Relaxed crystal structures

BaAl2Sb2O7 (R32), relaxed in r2SCANh:
{"group": "R32", "cell": {"a": 5.449, "c": 23.962}, "sites": [["Ba", "3a", 0, 0, 0], ["Al", "6c", 0, 0, 0.4286], ["Sb", "6c", 0, 0, 0.2205], ["O", "3b", 0, 0, 0.5], ["O", "18f", -0.0004, 0.589, 0.0692]]}

Ba2AlSbO6 (Fm-3m), relaxed in r2SCANh:
{"group": "Fm-3m", "cell": {"a": 7.948}, "sites": [["Ba", "8c", 0.25, 0.25, 0.25], ["Al", "4a", 0, 0, 0], ["Sb", "4b", 0.5, 0.5, 0.5], ["O", "24e", 0.2481, 0, 0]]}

SbO2 (C2/c), relaxed in r2SCANh:
{"group": "I2/a", "cell": {"a": 5.882, "b": 10.985, "c": 4.945, "beta": 99.96}, "sites": [["Sb", "4e", 0.25, 0.0846, 0], ["Sb", "4e", 0.25, 0.6688, 0], ["O", "8f", 0.0485, 0.7075, 0.2627], ["O", "8f", 0.1013, 0.5383, 0.7485]]}

AlSbO4 (P-421m), relaxed in r2SCANh:
{"group": "P-42_1m", "cell": {"a": 4.524, "c": 5.935}, "sites": [["Al", "2c", 0, 0.5, 0.1184], ["Sb", "2c", 0, 0.5, 0.6372], ["O", "4e", 0.3004, 0.8004, 0.1184], ["O", "4e", 0.3102, 0.8102, 0.6284]]}

AlSb3O8 (C2), relaxed in r2SCANh:
{"group": "C2", "cell": {"a": 11.782, "b": 4.802, "c": 5.397, "beta": 95.53}, "sites": [["Sb", "2a", 0, 0.26, 0], ["Al", "2b", 0, 0.5569, 0.5], ["Sb", "4c", 0.2551, 0.2205, 0.7454], ["O", "4c", 0.1984, 0.0317, 0.0303], ["O", "4c", 0.188, 0.9204, 0.5306], ["O", "4c", 0.1003, 0.3863, 0.7088], ["O", "4c", 0.0843, 0.5693, 0.2278]]}

Ba2AlSbO6 (P-3m1), relaxed in r2SCANh:
{"group": "P-3m1", "cell": {"a": 5.803, "c": 5.055}, "sites": [["Ba", "2d", "1/3", "2/3", 0.7942], ["Al", "1a", 0, 0, 0], ["Sb", "1b", 0, 0, 0.5], ["O", "6i", 0.1482, 0.8518, 0.2409]]}

BaSbO3 (R-3), relaxed in r2SCANh:
{"group": "R-3", "cell": {"a": 5.991, "c": 14.617}, "sites": [["Ba", "6c", 0, 0, 0.2502], ["Sb", "3a", 0, 0, 0], ["Sb", "3b", 0, 0, 0.5], ["O", "18f", 0.02, 0.4829, 0.2455]]}

BaO (P63/mmc), relaxed in r2SCANh:
{"group": "P6_3/mmc", "cell": {"a": 3.78, "c": 6.608}, "sites": [["Ba", "2c", "1/3", "2/3", 0.25], ["O", "2a", 0, 0, 0]]}

BaO (P4/nmm), relaxed in r2SCANh:
{"group": "P4/nmm", "origin": 1, "cell": {"a": 4.666, "c": 3.741}, "sites": [["Ba", "2c", 0, 0.5, 0.2941], ["O", "2a", 0, 0, 0]]}

BaO (Cmcm), relaxed in r2SCANh:
{"group": "Cmcm", "cell": {"a": 3.727, "b": 12.068, "c": 3.913}, "sites": [["Ba", "4c", 0, 0.3642, 0.25], ["O", "4c", 0, 0.1542, 0.25]]}

BaO (I41md), relaxed in r2SCANh:
{"group": "I4_1md", "cell": {"a": 3.509, "c": 13.147}, "sites": [["Ba", "4a", 0, 0, 0], ["O", "4a", 0, 0, 0.4157]]}
